Relaxed structures: P63/mmc V2AlC(0001) on P-6m2 GaSe(0001)

7 cells of V2AlC(0001) on 4 of GaSe(0001), with [1-540] along [11-20]; the film is strained by −1.3% and −1.3% in the plane and +0.8% along its normal. The learned potential PET-MAD placed the film on the substrate, for up to three pairs of terminations. DFT then relaxed up to 6 Å on each side of the interface, with the rest of the substrate held and the rest of the film rigid, and the same atoms of each slab alone.

The interface (14 Al, 14 C, 32 Ga, 32 Se and 28 V atoms), relaxed in r2SCAN+rVV10:
120
Lattice="7.5196 0 0 -3.7598 6.5122 0 0 0 56" pbc="T T F"
Se 1.879 1.089 6.814
Se 5.638 1.089 6.814
Se -0.001 4.345 6.814
Se 3.759 4.345 6.814
Ga 3.757 0.003 7.976
Ga 7.517 0.003 7.976
Ga 1.877 3.259 7.976
Ga 5.637 3.259 7.976
Ga 0.001 0 10.417
Ga 3.761 0 10.417
Ga -1.879 3.256 10.417
Ga 1.881 3.256 10.417
Se 1.88 1.085 11.577
Se 5.64 1.085 11.577
Se 0 4.341 11.577
Se 3.76 4.341 11.577
Se 0 0 14.844
Se 3.76 0 14.844
Se -1.88 3.256 14.844
Se 1.88 3.256 14.844
Ga 0 2.171 16.002
Ga 3.76 2.171 16.002
Ga -1.88 5.427 16.002
Ga 1.88 5.427 16.002
Ga 0 2.171 18.433
Ga 3.76 2.171 18.433
Ga -1.88 5.427 18.433
Ga 1.88 5.427 18.433
Se 0 0 19.59
Se 3.76 0 19.59
Se -1.88 3.256 19.59
Se 1.88 3.256 19.59
Se 1.88 1.085 22.857
Se 5.64 1.085 22.857
Se 0 4.341 22.857
Se 3.76 4.341 22.857
Ga 0 0 24.015
Ga 3.76 0 24.015
Ga -1.88 3.256 24.015
Ga 1.88 3.256 24.015
Ga 0 0 26.447
Ga 3.76 0 26.447
Ga -1.88 3.256 26.447
Ga 1.88 3.256 26.447
Se 1.88 1.085 27.605
Se 5.64 1.085 27.605
Se 0 4.341 27.605
Se 3.76 4.341 27.605
Se 0 0 30.872
Se 3.76 0 30.872
Se -1.88 3.256 30.872
Se 1.88 3.256 30.872
Ga 3.772 2.184 32.025
Ga -1.899 5.432 32.025
Ga 1.888 5.408 32.023
Ga -0.001 2.173 32.057
Ga 0.084 2.104 34.528
Ga 3.916 2.108 34.492
Ga 1.899 5.285 34.49
Ga -1.878 5.425 34.5
Se 0.058 6.44 35.663
Se 2.05 3.081 35.907
Se -1.754 3.301 35.891
Se 3.685 6.422 35.902
V 6.549 0.848 38.122
V 1.7 1.809 38.125
V 4.402 2.745 38.098
V -0.47 3.648 38.123
V 2.249 4.559 38.098
V -2.627 5.521 38.101
V 0.083 6.445 38.106
C 0.626 0.549 39.22
C 3.315 1.488 39.194
C 5.991 2.412 39.215
C 1.161 3.348 39.214
C 3.847 4.273 39.209
C -0.995 5.207 39.195
C 1.697 6.127 39.193
V 2.237 0.238 40.355
V 4.914 1.174 40.352
V 0.085 2.104 40.359
V 2.773 3.035 40.366
V -2.065 3.966 40.366
V 0.627 4.898 40.353
V 3.306 5.821 40.366
Al 6.531 0.862 42.525
Al 1.697 1.793 42.525
Al 4.383 2.723 42.525
Al -0.451 3.653 42.525
Al 2.234 4.583 42.525
Al -2.6 5.514 42.525
Al 0.086 6.444 42.525
V 2.234 0.243 44.683
V 4.92 1.174 44.683
V 0.086 2.104 44.683
V 2.771 3.034 44.683
V -2.063 3.965 44.683
V 0.623 4.895 44.683
V 3.308 5.825 44.683
C 0.623 0.554 45.831
C 3.308 1.484 45.831
C 5.994 2.415 45.831
C 1.16 3.345 45.831
C 3.845 4.275 45.831
C -0.989 5.205 45.831
C 1.697 6.136 45.831
V 6.533 0.862 46.966
V 1.699 1.793 46.966
V 4.384 2.723 46.966
V -0.45 3.653 46.966
V 2.236 4.584 46.966
V -2.598 5.514 46.966
V 0.087 6.444 46.966
Al 2.24 0.244 49.176
Al 4.925 1.174 49.176
Al 0.091 2.105 49.176
Al 2.777 3.035 49.176
Al -2.057 3.965 49.176
Al 0.628 4.896 49.176
Al 3.314 5.826 49.176

The strained slab of P63/mmc V2AlC(0001) alone (14 Al, 14 C and 28 V atoms), relaxed in r2SCAN+rVV10:
56
Lattice="7.5196 0 0 -3.7598 6.5122 0 0 0 25.6" pbc="T T F"
V 6.538 0.851 7.275
V 1.703 1.781 7.275
V 4.389 2.712 7.275
V -0.445 3.642 7.275
V 2.241 4.572 7.275
V -2.594 5.503 7.275
V 0.092 6.433 7.274
C 0.632 0.54 8.34
C 3.317 1.47 8.339
C 6.003 2.401 8.34
C 1.169 3.331 8.34
C 3.854 4.261 8.34
C -0.98 5.192 8.34
C 1.706 6.122 8.339
V 2.244 0.229 9.502
V 4.93 1.159 9.502
V 0.096 2.09 9.502
V 2.782 3.02 9.502
V -2.052 3.95 9.502
V 0.633 4.881 9.502
V 3.318 5.811 9.502
Al 6.54 0.85 11.677
Al 1.706 1.78 11.677
Al 4.392 2.711 11.677
Al -0.442 3.641 11.677
Al 2.243 4.571 11.677
Al -2.591 5.501 11.677
Al 0.095 6.432 11.677
V 2.243 0.231 13.834
V 4.929 1.161 13.834
V 0.095 2.092 13.834
V 2.78 3.022 13.834
V -2.054 3.952 13.834
V 0.632 4.883 13.834
V 3.317 5.813 13.834
C 0.632 0.541 14.982
C 3.317 1.472 14.982
C 6.003 2.402 14.982
C 1.169 3.333 14.982
C 3.855 4.263 14.982
C -0.979 5.193 14.982
C 1.706 6.123 14.982
V 6.542 0.85 16.117
V 1.708 1.78 16.117
V 4.393 2.711 16.117
V -0.441 3.641 16.117
V 2.245 4.571 16.117
V -2.589 5.502 16.117
V 0.097 6.432 16.117
Al 2.249 0.232 18.327
Al 4.934 1.162 18.327
Al 0.101 2.092 18.327
Al 2.786 3.023 18.327
Al -2.048 3.953 18.327
Al 0.638 4.883 18.327
Al 3.323 5.814 18.327

The interface (14 Al, 14 C, 32 Ga, 32 Se and 28 V atoms), relaxed in r2SCAN+rVV10:
120
Lattice="7.5196 0 0 -3.7598 6.5122 0 0 0 56" pbc="T T F"
Se -0.001 0.003 6.813
Se 3.759 0.003 6.813
Se -1.881 3.259 6.813
Se 1.879 3.259 6.813
Ga -0.002 2.173 7.974
Ga 3.758 2.173 7.974
Ga -1.882 5.429 7.974
Ga 1.878 5.429 7.974
Ga 0.001 2.171 10.415
Ga 3.761 2.171 10.415
Ga -1.879 5.427 10.415
Ga 1.881 5.427 10.415
Se 0 0 11.576
Se 3.76 0 11.576
Se -1.88 3.256 11.576
Se 1.88 3.256 11.576
Se 1.88 1.085 14.843
Se 5.64 1.085 14.843
Se 0 4.341 14.843
Se 3.76 4.341 14.843
Ga 0 0 16.001
Ga 3.76 0 16.001
Ga -1.88 3.256 16.001
Ga 1.88 3.256 16.001
Ga 0 0 18.433
Ga 3.76 0 18.433
Ga -1.88 3.256 18.433
Ga 1.88 3.256 18.433
Se 1.88 1.085 19.591
Se 5.64 1.085 19.591
Se 0 4.341 19.591
Se 3.76 4.341 19.591
Se 0 0 22.858
Se 3.76 0 22.858
Se -1.88 3.256 22.858
Se 1.88 3.256 22.858
Ga 0 2.171 24.015
Ga 3.76 2.171 24.015
Ga -1.88 5.427 24.015
Ga 1.88 5.427 24.015
Ga 0 2.171 26.446
Ga 3.76 2.171 26.446
Ga -1.88 5.427 26.446
Ga 1.88 5.427 26.446
Se 0 0 27.604
Se 3.76 0 27.604
Se -1.88 3.256 27.604
Se 1.88 3.256 27.604
Se 1.88 1.085 30.871
Se 5.64 1.085 30.871
Se 0 4.341 30.871
Se 3.76 4.341 30.871
Ga 3.741 0.005 32.023
Ga -1.867 3.27 32.023
Ga 3.767 6.494 32.023
Ga 1.878 3.257 32.055
Ga -1.742 3.192 34.493
Ga 1.964 3.191 34.528
Ga 3.763 6.369 34.492
Ga -0.015 6.508 34.496
Se 5.677 1.012 35.663
Se 1.788 0.998 35.903
Se 3.922 4.17 35.917
Se 0.114 4.38 35.881
V 2.967 0.11 38.103
V 5.681 1.031 38.105
V 0.865 1.946 38.12
V 3.535 2.907 38.125
V -1.283 3.843 38.095
V 1.365 4.746 38.123
V 4.084 5.658 38.099
C -0.227 0.714 39.193
C 2.46 1.648 39.221
C 5.15 2.587 39.193
C 0.306 3.511 39.213
C 2.996 4.446 39.213
C -1.837 5.371 39.209
C 0.841 6.306 39.195
V 1.381 0.408 40.367
V 4.072 1.337 40.355
V -0.77 2.273 40.352
V 1.92 3.203 40.358
V 4.609 4.133 40.366
V -0.23 5.064 40.364
V 2.462 5.996 40.353
Al 2.995 0.1 42.525
Al 5.681 1.031 42.525
Al 0.847 1.961 42.525
Al 3.532 2.891 42.525
Al -1.302 3.822 42.525
Al 1.384 4.752 42.525
Al 4.069 5.682 42.525
V 1.384 0.412 44.682
V 4.069 1.342 44.682
V -0.765 2.272 44.682
V 1.921 3.203 44.682
V 4.606 4.133 44.682
V -0.228 5.063 44.682
V 2.458 5.994 44.682
C -0.228 0.722 45.83
C 2.458 1.653 45.83
C 5.143 2.583 45.83
C 0.309 3.513 45.83
C 2.995 4.444 45.83
C -1.839 5.374 45.83
C 0.846 6.304 45.83
V 2.997 0.101 46.965
V 5.682 1.031 46.965
V 0.848 1.961 46.965
V 3.534 2.891 46.965
V -1.3 3.822 46.965
V 1.385 4.752 46.965
V 4.071 5.682 46.965
Al 1.389 0.412 49.176
Al 4.075 1.343 49.176
Al -0.759 2.273 49.176
Al 1.926 3.204 49.176
Al 4.612 4.134 49.176
Al -0.222 5.064 49.176
Al 2.463 5.994 49.176
